Relaxed structures from a DFT study of these cases:
- a 2-atom Ru cluster on β-Si3N4(10-10) with 4.5 NH2 and 4.5 NH per nm²
- a single Ru adatom on β-Si3N4(10-10) with 4.5 NH2 and 4.5 NH per nm²
- a 3-atom Ru cluster on β-Si3N4(10-10) with 4.5 NH2 and 4.5 NH per nm²
- a 4-atom Ru cluster on β-Si3N4(10-10) with 4.5 NH2 and 4.5 NH per nm²
- a 5-atom Ru cluster on β-Si3N4(10-10) with 4.5 NH2 and 4.5 NH per nm²
- a 6-atom Ru cluster on β-Si3N4(10-10) with 4.5 NH2 and 4.5 NH per nm²

They can include metastable forms and reference structures, such as a clean host or a free molecule. Learned potentials proposed many of the starting structures, and made any amorphous part.

A slab (H30N54Ru3Si36, net moment 6 μB), relaxed in rev-vdW-DF2 with the first 48 atoms held:
123
Lattice="11.5584 0 0 -1.5723 11.451 0 0 0 27.6" pbc="T T F"
H 10.956 0.417 2
H 8.768 2.326 2
H 6.58 4.234 2
H 4.391 6.142 2
H 2.203 8.051 2
H 0.014 9.96 2
H 4.838 0.961 3.159
H 2.649 2.87 3.159
H 0.461 4.778 3.159
H 9.831 6.686 3.159
H 7.642 8.595 3.159
H 5.454 10.504 3.159
Si 10.872 0.317 3.477
Si 8.683 2.225 3.477
Si 6.495 4.134 3.477
Si 4.306 6.042 3.477
Si 2.118 7.951 3.477
Si -0.071 9.859 3.477
N 5.232 0.477 3.956
N 9.247 0.663 3.975
N 3.044 2.386 3.956
N 7.058 2.571 3.975
N 0.855 4.294 3.956
N 4.87 4.48 3.975
N 10.225 6.203 3.956
N 2.681 6.388 3.975
N 8.037 8.111 3.956
N 0.493 8.297 3.975
N 5.848 10.02 3.956
N 9.863 10.205 3.975
N 0.355 1.511 4.179
N 9.725 3.42 4.179
N 7.536 5.328 4.179
N 5.348 7.237 4.179
N 3.159 9.145 4.179
N 0.971 11.054 4.179
Si 1.998 1.186 4.629
Si -0.19 3.095 4.629
Si 9.18 5.004 4.629
Si 6.991 6.912 4.629
Si 4.803 8.82 4.629
Si 2.614 10.729 4.629
Si 6.138 1.516 4.997
Si 3.95 3.425 4.997
Si 1.761 5.333 4.997
Si -0.427 7.242 4.997
Si 8.943 9.15 4.997
Si 6.754 11.059 4.997
N 2.873 4.407 5.942
N 7.253 0.603 5.959
N 5.063 2.503 5.95
N 0.693 6.324 5.952
N 10.051 8.229 5.956
N 7.869 10.144 5.96
N 2.129 1.287 6.38
N -0.05 3.209 6.372
N 9.275 5.082 6.362
N 7.11 6.998 6.365
N 4.914 8.902 6.375
N 2.734 10.813 6.374
Si 3.245 0.356 7.337
Si 1.053 2.282 7.338
Si 10.413 4.179 7.32
Si 8.236 6.089 7.335
Si 6.059 7.998 7.33
Si 3.868 9.914 7.339
Si 7.399 0.755 7.694
Si 5.213 2.651 7.674
Si 3.029 4.577 7.662
Si 0.834 6.48 7.689
Si 10.188 8.38 7.687
Si 8.009 10.296 7.697
N 4.658 4.23 8.123
N 2.517 6.175 8.066
N 0.282 8.069 8.122
N 9.031 0.425 8.175
N 6.837 2.334 8.173
N 9.648 9.963 8.178
N 4.139 1.458 8.341
N -0.199 5.24 8.298
N 9.163 7.155 8.319
N 6.953 9.086 8.324
N 4.76 11.005 8.332
N 0.17 1.248 8.408
N 9.527 3.156 8.4
N 2.012 3.338 8.389
N 7.349 5.078 8.445
N 5.183 6.97 8.435
N 2.984 8.906 8.47
N 0.799 10.792 8.453
Si 10.1 1.59 8.92
H 2.669 2.693 8.87
Si 7.911 3.493 8.917
Si 5.706 5.378 8.885
Si 3.536 7.317 8.871
Si 1.329 9.198 8.901
Si -0.847 11.128 8.916
H 4.516 1.002 9.174
H -0.605 5.453 9.239
H 5.068 10.598 9.215
H 9.259 6.922 9.312
H 7.186 8.729 9.251
Ru 1.002 4.257 10.293
N 10.063 1.311 10.625
N 7.889 3.219 10.623
N 5.455 5.08 10.57
N 3.42 7.21 10.636
N 1.148 8.887 10.641
N -0.896 10.874 10.632
H 4.737 4.436 10.897
H 0.221 9.24 10.939
H 9.125 1.473 11.005
H 4.037 6.464 10.986
Ru 1.301 6.661 11.03
H 9.732 11.114 11.001
H 1.343 0.017 11.136
H 10.697 1.962 11.117
H 6.995 3.387 11.08
H 8.636 3.715 11.128
H 3.714 8.087 11.084
H 1.832 9.394 11.217
H 6.066 5.419 11.309
Ru -0.385 5.335 11.808

A slab (H30N54Ru4Si36, net moment 2 μB), relaxed in r2SCAN+rVV10 with the first 48 atoms held:
124
Lattice="11.5584 0 0 -1.5723 11.451 0 0 0 27.6" pbc="T T F"
H 10.956 0.417 2
H 8.768 2.326 2
H 6.58 4.234 2
H 4.391 6.142 2
H 2.203 8.051 2
H 0.014 9.96 2
H 4.838 0.961 3.159
H 2.649 2.87 3.159
H 0.461 4.778 3.159
H 9.831 6.686 3.159
H 7.642 8.595 3.159
H 5.454 10.504 3.159
Si 10.872 0.317 3.477
Si 8.683 2.225 3.477
Si 6.495 4.134 3.477
Si 4.306 6.042 3.477
Si 2.118 7.951 3.477
Si -0.071 9.859 3.477
N 5.232 0.477 3.956
N 9.247 0.663 3.975
N 3.044 2.386 3.956
N 7.058 2.571 3.975
N 0.855 4.294 3.956
N 4.87 4.48 3.975
N 10.225 6.203 3.956
N 2.681 6.388 3.975
N 8.037 8.111 3.956
N 0.493 8.297 3.975
N 5.848 10.02 3.956
N 9.863 10.205 3.975
N 0.355 1.511 4.179
N 9.725 3.42 4.179
N 7.536 5.328 4.179
N 5.348 7.237 4.179
N 3.159 9.145 4.179
N 0.971 11.054 4.179
Si 1.998 1.186 4.629
Si -0.19 3.095 4.629
Si 9.18 5.004 4.629
Si 6.991 6.912 4.629
Si 4.803 8.82 4.629
Si 2.614 10.729 4.629
Si 6.138 1.516 4.997
Si 3.95 3.425 4.997
Si 1.761 5.333 4.997
Si -0.427 7.242 4.997
Si 8.943 9.15 4.997
Si 6.754 11.059 4.997
N 2.879 4.41 5.945
N 0.691 6.325 5.937
N 10.063 8.238 5.941
N 7.87 10.143 5.946
N 7.257 0.608 5.956
N 5.075 2.511 5.956
N 9.273 5.078 6.347
N 2.112 1.287 6.362
N -0.089 3.174 6.351
N 7.088 6.999 6.354
N 4.914 8.914 6.364
N 2.727 10.821 6.364
Si 3.245 0.378 7.316
Si 1.052 2.287 7.312
Si 10.422 4.188 7.294
Si 8.232 6.097 7.293
Si 6.042 8.003 7.316
Si 3.859 9.916 7.32
Si 7.391 0.748 7.685
Si 5.21 2.659 7.686
Si 3.005 4.554 7.67
Si 0.812 6.456 7.66
Si 10.19 8.363 7.664
Si 8 10.269 7.671
N 9.033 0.399 8.146
N 4.647 4.238 8.147
N 2.455 6.138 8.124
N 0.282 8.051 8.122
N 9.644 9.944 8.147
N 6.855 2.333 8.2
N -0.228 5.256 8.248
N 4.17 1.443 8.279
N 1.964 3.351 8.292
N 9.146 7.162 8.253
N 6.961 9.064 8.307
N 4.782 10.982 8.29
N 0.156 1.263 8.4
N 9.534 3.159 8.378
N 7.332 5.082 8.375
N 5.144 6.986 8.404
N 2.966 8.889 8.421
N 0.768 10.802 8.402
Si 10.069 1.589 8.841
Si 1.322 9.22 8.831
Si -0.88 11.136 8.846
Si 7.923 3.541 8.854
Si 5.704 5.406 8.855
Si 3.505 7.29 8.852
H 1.606 3.503 9.226
H 9.225 6.928 9.249
H 7.294 8.63 9.161
H 4.955 10.67 9.235
H 4.096 1.331 9.279
H -0.351 5.203 9.268
N 3.343 6.988 10.539
N 9.801 1.469 10.552
N 7.947 3.56 10.635
N 5.669 5.15 10.568
N 1.151 9.057 10.615
N -1 10.94 10.562
H 9.833 0.535 10.934
H 2.444 6.689 10.907
H 0.655 9.893 10.947
H 9.97 10.209 10.942
H 8.282 2.649 10.965
H 7.002 3.757 10.978
H 4.744 5.301 10.955
H 10.35 2.092 11.136
H 6.321 5.747 11.075
H 2.059 9.001 11.066
H 0.605 0.293 11.169
H 3.89 7.473 11.235
Ru 9.273 5.072 11.535
Ru -0.181 7.471 11.452
Ru -0.048 5.225 11.592
Ru 9.139 7.319 11.622

A slab (H30N54Ru4Si36, net moment 4 μB), relaxed in r2SCAN+rVV10 with the first 48 atoms held:
124
Lattice="11.5584 0 0 -1.5723 11.451 0 0 0 27.6" pbc="T T F"
H 10.956 0.417 2
H 8.768 2.326 2
H 6.58 4.234 2
H 4.391 6.142 2
H 2.203 8.051 2
H 0.014 9.96 2
H 4.838 0.961 3.159
H 2.649 2.87 3.159
H 0.461 4.778 3.159
H 9.831 6.686 3.159
H 7.642 8.595 3.159
H 5.454 10.504 3.159
Si 10.872 0.317 3.477
Si 8.683 2.225 3.477
Si 6.495 4.134 3.477
Si 4.306 6.042 3.477
Si 2.118 7.951 3.477
Si -0.071 9.859 3.477
N 5.232 0.477 3.956
N 9.247 0.663 3.975
N 3.044 2.386 3.956
N 7.058 2.571 3.975
N 0.855 4.294 3.956
N 4.87 4.48 3.975
N 10.225 6.203 3.956
N 2.681 6.388 3.975
N 8.037 8.111 3.956
N 0.493 8.297 3.975
N 5.848 10.02 3.956
N 9.863 10.205 3.975
N 0.355 1.511 4.179
N 9.725 3.42 4.179
N 7.536 5.328 4.179
N 5.348 7.237 4.179
N 3.159 9.145 4.179
N 0.971 11.054 4.179
Si 1.998 1.186 4.629
Si -0.19 3.095 4.629
Si 9.18 5.004 4.629
Si 6.991 6.912 4.629
Si 4.803 8.82 4.629
Si 2.614 10.729 4.629
Si 6.138 1.516 4.997
Si 3.95 3.425 4.997
Si 1.761 5.333 4.997
Si -0.427 7.242 4.997
Si 8.943 9.15 4.997
Si 6.754 11.059 4.997
N 7.253 0.597 5.929
N 5.062 2.501 5.935
N 2.872 4.414 5.946
N 7.867 10.136 5.938
N 0.693 6.333 5.955
N 10.062 8.238 5.953
N 2.1 1.271 6.354
N -0.079 3.183 6.361
N 9.291 5.085 6.365
N 7.113 6.995 6.36
N 4.926 8.914 6.364
N 2.733 10.825 6.359
Si 3.232 0.37 7.31
Si 1.047 2.27 7.316
Si 10.421 4.176 7.32
Si 8.232 6.082 7.321
Si 6.042 7.976 7.306
Si 3.836 9.899 7.298
Si 7.4 0.76 7.638
Si 5.191 2.632 7.662
Si 3.006 4.539 7.674
Si 0.825 6.464 7.689
Si 10.197 8.37 7.685
Si 8.017 10.28 7.651
N 9.026 0.407 8.088
N 6.858 2.333 8.073
N 4.65 4.211 8.112
N 9.632 9.95 8.149
N 2.466 6.118 8.164
N 0.273 8.043 8.188
N 4.184 1.406 8.264
N 1.966 3.331 8.301
N -0.23 5.255 8.301
N 9.134 7.168 8.301
N 6.945 9.081 8.29
N 4.869 10.905 8.321
N 0.142 1.252 8.396
N 9.525 3.148 8.409
N 7.325 5.066 8.408
N 5.148 6.966 8.387
N 2.945 8.869 8.357
N 0.746 10.787 8.354
H 5.606 10.217 8.607
Si 7.881 3.49 8.838
Si 10.064 1.557 8.851
Si 5.668 5.384 8.854
Si 3.506 7.313 8.867
Si 1.335 9.252 8.87
Si -0.868 11.128 8.863
H 2.216 2.965 9.213
H 0.036 4.875 9.199
H 9.405 6.785 9.196
H 7.229 8.697 9.182
H 4.264 1.182 9.269
Ru 4.373 11.306 10.381
N 9.848 1.247 10.522
N 5.386 5.182 10.53
N 7.723 3.336 10.606
N 3.294 7.29 10.575
N 1.293 9.227 10.63
N -0.915 10.878 10.565
H 8.99 0.829 10.873
H 5.124 4.266 10.895
H 0.333 9.377 10.949
H 8.599 3.025 11.019
H 7.456 4.226 11.016
H 3.57 6.419 11.009
H 1.676 8.346 10.979
H 9.725 11.007 10.969
H 3.749 8.065 11.057
H -0.238 11.441 11.082
H 5.745 5.8 11.242
H 10.424 1.636 11.251
Ru 6.163 1.866 11.327
Ru 2.471 10.933 11.468
Ru 4.223 1.515 12.429

A slab (H30N54Ru4Si36, net moment 8 μB), relaxed in r2SCAN+rVV10 with the first 48 atoms held:
124
Lattice="11.5584 0 0 -1.5723 11.451 0 0 0 27.6" pbc="T T F"
H 10.956 0.417 2
H 8.768 2.326 2
H 6.58 4.234 2
H 4.391 6.142 2
H 2.203 8.051 2
H 0.014 9.96 2
H 4.838 0.961 3.159
H 2.649 2.87 3.159
H 0.461 4.778 3.159
H 9.831 6.686 3.159
H 7.642 8.595 3.159
H 5.454 10.504 3.159
Si 10.872 0.317 3.477
Si 8.683 2.225 3.477
Si 6.495 4.134 3.477
Si 4.306 6.042 3.477
Si 2.118 7.951 3.477
Si -0.071 9.859 3.477
N 5.232 0.477 3.956
N 9.247 0.663 3.975
N 3.044 2.386 3.956
N 7.058 2.571 3.975
N 0.855 4.294 3.956
N 4.87 4.48 3.975
N 10.225 6.203 3.956
N 2.681 6.388 3.975
N 8.037 8.111 3.956
N 0.493 8.297 3.975
N 5.848 10.02 3.956
N 9.863 10.205 3.975
N 0.355 1.511 4.179
N 9.725 3.42 4.179
N 7.536 5.328 4.179
N 5.348 7.237 4.179
N 3.159 9.145 4.179
N 0.971 11.054 4.179
Si 1.998 1.186 4.629
Si -0.19 3.095 4.629
Si 9.18 5.004 4.629
Si 6.991 6.912 4.629
Si 4.803 8.82 4.629
Si 2.614 10.729 4.629
Si 6.138 1.516 4.997
Si 3.95 3.425 4.997
Si 1.761 5.333 4.997
Si -0.427 7.242 4.997
Si 8.943 9.15 4.997
Si 6.754 11.059 4.997
N 2.878 4.41 5.946
N 0.69 6.323 5.941
N 10.062 8.236 5.943
N 7.87 10.141 5.947
N 7.256 0.605 5.954
N 5.072 2.509 5.955
N 9.276 5.082 6.349
N 2.112 1.288 6.359
N -0.085 3.181 6.352
N 7.093 7.002 6.353
N 4.917 8.916 6.361
N 2.73 10.825 6.362
Si 3.244 0.379 7.313
Si 1.053 2.287 7.313
Si 10.422 4.187 7.296
Si 8.23 6.098 7.296
Si 6.043 8.004 7.315
Si 3.861 9.917 7.317
Si 7.391 0.744 7.682
Si 5.205 2.657 7.684
Si 3.007 4.555 7.671
Si 0.815 6.454 7.665
Si 10.186 8.365 7.668
Si 8.001 10.271 7.672
N 9.032 0.4 8.146
N 4.648 4.237 8.149
N 2.456 6.137 8.129
N 0.278 8.046 8.136
N 6.851 2.329 8.187
N 9.644 9.945 8.15
N 4.167 1.442 8.279
N 1.967 3.35 8.289
N -0.226 5.253 8.259
N 9.142 7.164 8.263
N 6.959 9.069 8.301
N 4.78 10.982 8.291
N 0.156 1.265 8.401
N 9.532 3.159 8.378
N 7.33 5.08 8.374
N 5.147 6.988 8.403
N 2.966 8.887 8.409
N 0.765 10.802 8.391
Si 10.068 1.588 8.846
Si 7.915 3.532 8.841
Si 1.328 9.227 8.822
Si -0.88 11.138 8.849
Si 5.702 5.407 8.858
Si 3.508 7.293 8.854
H 7.232 8.678 9.195
H 4.965 10.661 9.23
H 4.083 1.338 9.279
H 1.667 3.445 9.25
H -0.402 5.238 9.268
H 9.225 6.927 9.256
N 3.357 7.016 10.54
N 9.801 1.467 10.553
N 7.931 3.545 10.617
N 5.665 5.149 10.569
N 1.162 9.075 10.602
N -0.991 10.955 10.562
H 9.837 0.534 10.937
H 2.489 6.663 10.937
H 0.661 9.906 10.941
H 8.266 2.639 10.959
H 6.993 3.769 10.966
H 4.738 5.276 10.956
H 10.003 10.212 10.961
H 10.349 2.095 11.136
H 6.304 5.756 11.08
H 2.065 8.998 11.058
H 0.619 0.312 11.164
H 3.938 7.472 11.228
Ru -0.154 7.438 11.301
Ru 9.32 5.068 11.354
Ru -0.013 5.214 11.796
Ru 9.183 7.29 11.792

A slab (H30N54Ru4Si36, net moment 8 μB), relaxed in r2SCAN+rVV10 with the first 48 atoms held:
124
Lattice="11.5584 0 0 -1.5723 11.451 0 0 0 27.6" pbc="T T F"
H 10.956 0.417 2
H 8.768 2.326 2
H 6.58 4.234 2
H 4.391 6.142 2
H 2.203 8.051 2
H 0.014 9.96 2
H 4.838 0.961 3.159
H 2.649 2.87 3.159
H 0.461 4.778 3.159
H 9.831 6.686 3.159
H 7.642 8.595 3.159
H 5.454 10.504 3.159
Si 10.872 0.317 3.477
Si 8.683 2.225 3.477
Si 6.495 4.134 3.477
Si 4.306 6.042 3.477
Si 2.118 7.951 3.477
Si -0.071 9.859 3.477
N 5.232 0.477 3.956
N 9.247 0.663 3.975
N 3.044 2.386 3.956
N 7.058 2.571 3.975
N 0.855 4.294 3.956
N 4.87 4.48 3.975
N 10.225 6.203 3.956
N 2.681 6.388 3.975
N 8.037 8.111 3.956
N 0.493 8.297 3.975
N 5.848 10.02 3.956
N 9.863 10.205 3.975
N 0.355 1.511 4.179
N 9.725 3.42 4.179
N 7.536 5.328 4.179
N 5.348 7.237 4.179
N 3.159 9.145 4.179
N 0.971 11.054 4.179
Si 1.998 1.186 4.629
Si -0.19 3.095 4.629
Si 9.18 5.004 4.629
Si 6.991 6.912 4.629
Si 4.803 8.82 4.629
Si 2.614 10.729 4.629
Si 6.138 1.516 4.997
Si 3.95 3.425 4.997
Si 1.761 5.333 4.997
Si -0.427 7.242 4.997
Si 8.943 9.15 4.997
Si 6.754 11.059 4.997
N 2.877 4.411 5.947
N 0.691 6.323 5.943
N 10.062 8.235 5.942
N 7.87 10.141 5.947
N 7.257 0.608 5.955
N 5.073 2.51 5.954
N 2.114 1.288 6.36
N -0.086 3.179 6.352
N 9.274 5.08 6.35
N 7.093 7 6.353
N 4.919 8.915 6.36
N 2.73 10.825 6.36
Si 3.243 0.378 7.313
Si 1.051 2.283 7.313
Si 10.422 4.187 7.297
Si 8.23 6.098 7.297
Si 6.047 8.005 7.313
Si 3.861 9.916 7.313
Si 7.391 0.743 7.685
Si 5.205 2.654 7.682
Si 3.003 4.554 7.672
Si 0.816 6.455 7.667
Si 10.187 8.366 7.665
Si 8.003 10.273 7.672
N 9.034 0.402 8.147
N 4.645 4.235 8.139
N 2.457 6.136 8.148
N 0.277 8.046 8.134
N 9.647 9.946 8.145
N 6.85 2.33 8.187
N 4.167 1.44 8.279
N 1.964 3.35 8.287
N -0.225 5.252 8.26
N 9.142 7.165 8.26
N 6.959 9.071 8.3
N 4.777 10.981 8.292
N 0.157 1.263 8.403
N 9.53 3.159 8.377
N 7.328 5.082 8.379
N 5.152 6.987 8.404
N 2.961 8.884 8.393
N 0.766 10.803 8.396
Si 7.915 3.533 8.845
Si 5.696 5.402 8.849
Si 1.325 9.228 8.82
Si 10.07 1.59 8.851
Si 3.514 7.301 8.855
Si -0.882 11.135 8.857
H 7.217 8.693 9.204
H 4.962 10.657 9.23
H 4.143 1.284 9.276
H 1.677 3.431 9.254
H -0.388 5.225 9.269
H 9.218 6.935 9.255
N 9.807 1.483 10.561
N 7.935 3.541 10.621
N 5.626 5.109 10.555
N 3.362 7.139 10.56
N 1.186 9.053 10.599
N -1.033 10.952 10.556
H 9.907 0.551 10.94
H 4.694 5.053 10.94
H 8.288 2.638 10.955
H 6.994 3.745 10.969
H 2.644 6.557 10.976
H 2.091 8.79 10.991
H 0.835 9.918 11.008
H 10.089 10.138 10.976
H 10.361 2.127 11.121
H 6.189 5.732 11.129
H 0.664 0.262 11.204
H 4.136 7.307 11.182
Ru -0.202 7.474 11.292
Ru 9.283 5.097 11.364
Ru 9.127 7.33 11.747
Ru -0.059 5.263 11.834

A slab (H30N54Ru4Si36), relaxed in r2SCAN+rVV10 with the first 48 atoms held:
124
Lattice="11.5584 0 0 -1.5723 11.451 0 0 0 27.6" pbc="T T F"
H 10.956 0.417 2
H 8.768 2.326 2
H 6.58 4.234 2
H 4.391 6.142 2
H 2.203 8.051 2
H 0.014 9.96 2
H 4.838 0.961 3.159
H 2.649 2.87 3.159
H 0.461 4.778 3.159
H 9.831 6.686 3.159
H 7.642 8.595 3.159
H 5.454 10.504 3.159
Si 10.872 0.317 3.477
Si 8.683 2.225 3.477
Si 6.495 4.134 3.477
Si 4.306 6.042 3.477
Si 2.118 7.951 3.477
Si -0.071 9.859 3.477
N 5.232 0.477 3.956
N 9.247 0.663 3.975
N 3.044 2.386 3.956
N 7.058 2.571 3.975
N 0.855 4.294 3.956
N 4.87 4.48 3.975
N 10.225 6.203 3.956
N 2.681 6.388 3.975
N 8.037 8.111 3.956
N 0.493 8.297 3.975
N 5.848 10.02 3.956
N 9.863 10.205 3.975
N 0.355 1.511 4.179
N 9.725 3.42 4.179
N 7.536 5.328 4.179
N 5.348 7.237 4.179
N 3.159 9.145 4.179
N 0.971 11.054 4.179
Si 1.998 1.186 4.629
Si -0.19 3.095 4.629
Si 9.18 5.004 4.629
Si 6.991 6.912 4.629
Si 4.803 8.82 4.629
Si 2.614 10.729 4.629
Si 6.138 1.516 4.997
Si 3.95 3.425 4.997
Si 1.761 5.333 4.997
Si -0.427 7.242 4.997
Si 8.943 9.15 4.997
Si 6.754 11.059 4.997
N 7.253 0.597 5.927
N 5.061 2.499 5.938
N 2.871 4.413 5.946
N 7.866 10.135 5.938
N 0.692 6.333 5.955
N 10.062 8.237 5.954
N 2.096 1.27 6.354
N -0.079 3.183 6.361
N 9.29 5.085 6.366
N 7.112 6.996 6.361
N 4.925 8.913 6.364
N 2.735 10.828 6.359
Si 3.228 0.368 7.307
Si 1.045 2.268 7.317
Si 10.421 4.176 7.321
Si 8.23 6.082 7.323
Si 6.039 7.974 7.307
Si 3.835 9.898 7.299
Si 7.401 0.76 7.636
Si 5.193 2.632 7.666
Si 3.006 4.539 7.674
Si 0.825 6.464 7.689
Si 10.197 8.37 7.685
Si 8.017 10.281 7.651
N 9.027 0.408 8.089
N 6.861 2.334 8.069
N 4.65 4.21 8.117
N 2.465 6.116 8.164
N 0.272 8.042 8.191
N 9.629 9.949 8.152
N 4.185 1.401 8.265
N 1.966 3.329 8.301
N -0.23 5.255 8.301
N 9.131 7.17 8.301
N 6.937 9.085 8.294
N 0.741 10.786 8.35
N 4.874 10.903 8.316
N 0.142 1.254 8.401
N 9.526 3.15 8.413
N 7.324 5.069 8.413
N 5.148 6.966 8.391
N 2.944 8.869 8.357
H 5.616 10.211 8.587
Si 7.881 3.491 8.841
Si 10.064 1.559 8.856
Si 5.667 5.385 8.861
Si 3.503 7.313 8.869
Si 1.334 9.253 8.873
Si -0.871 11.127 8.864
H 2.202 2.974 9.22
H 0.03 4.879 9.203
H 9.39 6.796 9.204
H 7.23 8.695 9.181
H 4.156 1.255 9.285
Ru 4.377 11.316 10.392
N 9.851 1.247 10.526
N 5.384 5.187 10.536
N 7.726 3.336 10.608
N 3.285 7.286 10.575
N 1.298 9.238 10.633
N -0.92 10.878 10.566
H 8.975 0.871 10.879
H 5.141 4.262 10.896
H 8.596 3.018 11.026
H 7.461 4.223 11.025
H 3.564 6.415 11.008
H 1.679 8.359 10.989
H 0.34 9.393 10.954
H 9.719 11.009 10.968
H 3.721 8.064 11.067
H -0.245 11.444 11.083
H 5.75 5.8 11.248
H 10.425 1.647 11.253
Ru 6.136 1.905 11.305
Ru 2.437 10.982 11.416
Ru 4.177 1.584 12.386

A slab (H30N54Ru4Si36, net moment 2 μB), relaxed in r2SCAN+rVV10 with the first 48 atoms held:
124
Lattice="11.5584 0 0 -1.5723 11.451 0 0 0 27.6" pbc="T T F"
H 10.956 0.417 2
H 8.768 2.326 2
H 6.58 4.234 2
H 4.391 6.142 2
H 2.203 8.051 2
H 0.014 9.96 2
H 4.838 0.961 3.159
H 2.649 2.87 3.159
H 0.461 4.778 3.159
H 9.831 6.686 3.159
H 7.642 8.595 3.159
H 5.454 10.504 3.159
Si 10.872 0.317 3.477
Si 8.683 2.225 3.477
Si 6.495 4.134 3.477
Si 4.306 6.042 3.477
Si 2.118 7.951 3.477
Si -0.071 9.859 3.477
N 5.232 0.477 3.956
N 9.247 0.663 3.975
N 3.044 2.386 3.956
N 7.058 2.571 3.975
N 0.855 4.294 3.956
N 4.87 4.48 3.975
N 10.225 6.203 3.956
N 2.681 6.388 3.975
N 8.037 8.111 3.956
N 0.493 8.297 3.975
N 5.848 10.02 3.956
N 9.863 10.205 3.975
N 0.355 1.511 4.179
N 9.725 3.42 4.179
N 7.536 5.328 4.179
N 5.348 7.237 4.179
N 3.159 9.145 4.179
N 0.971 11.054 4.179
Si 1.998 1.186 4.629
Si -0.19 3.095 4.629
Si 9.18 5.004 4.629
Si 6.991 6.912 4.629
Si 4.803 8.82 4.629
Si 2.614 10.729 4.629
Si 6.138 1.516 4.997
Si 3.95 3.425 4.997
Si 1.761 5.333 4.997
Si -0.427 7.242 4.997
Si 8.943 9.15 4.997
Si 6.754 11.059 4.997
N 7.249 0.591 5.945
N 5.064 2.506 5.927
N 2.881 4.413 5.924
N 0.684 6.314 5.945
N 10.063 8.234 5.958
N 7.874 10.144 5.957
N 2.131 1.31 6.367
N -0.092 3.197 6.36
N 9.272 5.094 6.359
N 7.082 6.989 6.362
N 4.907 8.903 6.359
N 2.73 10.82 6.362
Si 3.222 0.349 7.306
Si 1.026 2.263 7.302
Si 10.393 4.178 7.315
Si 8.214 6.083 7.319
Si 6.029 7.991 7.32
Si 3.845 9.891 7.317
Si 5.217 2.669 7.636
Si 3.03 4.579 7.63
Si 7.383 0.732 7.668
Si 0.815 6.459 7.668
Si 10.193 8.376 7.693
Si 8.006 10.284 7.692
N 4.676 4.258 8.044
N 6.83 2.318 8.098
N 2.462 6.126 8.098
N 9.006 0.409 8.17
N 0.276 8.021 8.171
N 9.642 9.95 8.196
N 4.163 1.439 8.311
N 1.962 3.361 8.298
N -0.199 5.215 8.295
N 9.152 7.148 8.285
N 6.943 9.075 8.285
N 0.753 10.766 8.35
N 4.729 11 8.296
N 0.12 1.242 8.351
N 9.5 3.167 8.399
N 7.331 5.063 8.421
N 5.132 6.981 8.422
N 2.958 8.872 8.4
H 4.734 0.867 8.934
Si 10.066 1.59 8.884
Si 7.866 3.467 8.872
H 1.307 3.848 8.911
Si 5.691 5.403 8.86
Si 3.477 7.295 8.87
Si 1.317 9.219 8.884
Si -0.848 11.16 8.892
H -0.526 5.343 9.244
H 4.916 10.688 9.24
H 9.004 7.101 9.282
H 6.963 8.886 9.277
Ru 3.046 2.389 9.943
N 7.68 3.131 10.537
N 3.179 7.05 10.537
N 10.079 1.374 10.582
N 5.562 5.237 10.62
N 1.111 9.192 10.584
N -0.892 11.094 10.644
H 6.748 2.882 10.898
H 3.043 6.098 10.893
H 9.201 1.57 11.044
H 6.467 5.027 11.028
H 5.197 6.087 11.038
H 1.432 8.349 11.039
H -0.569 10.179 10.964
H 9.722 11.296 10.974
H 10.855 1.826 11.072
H 1.457 10.023 11.073
H 8.247 3.573 11.247
H 3.55 7.662 11.25
Ru 2.079 1.182 11.53
Ru 4.196 3.576 11.455
Ru 3.223 2.355 13.1
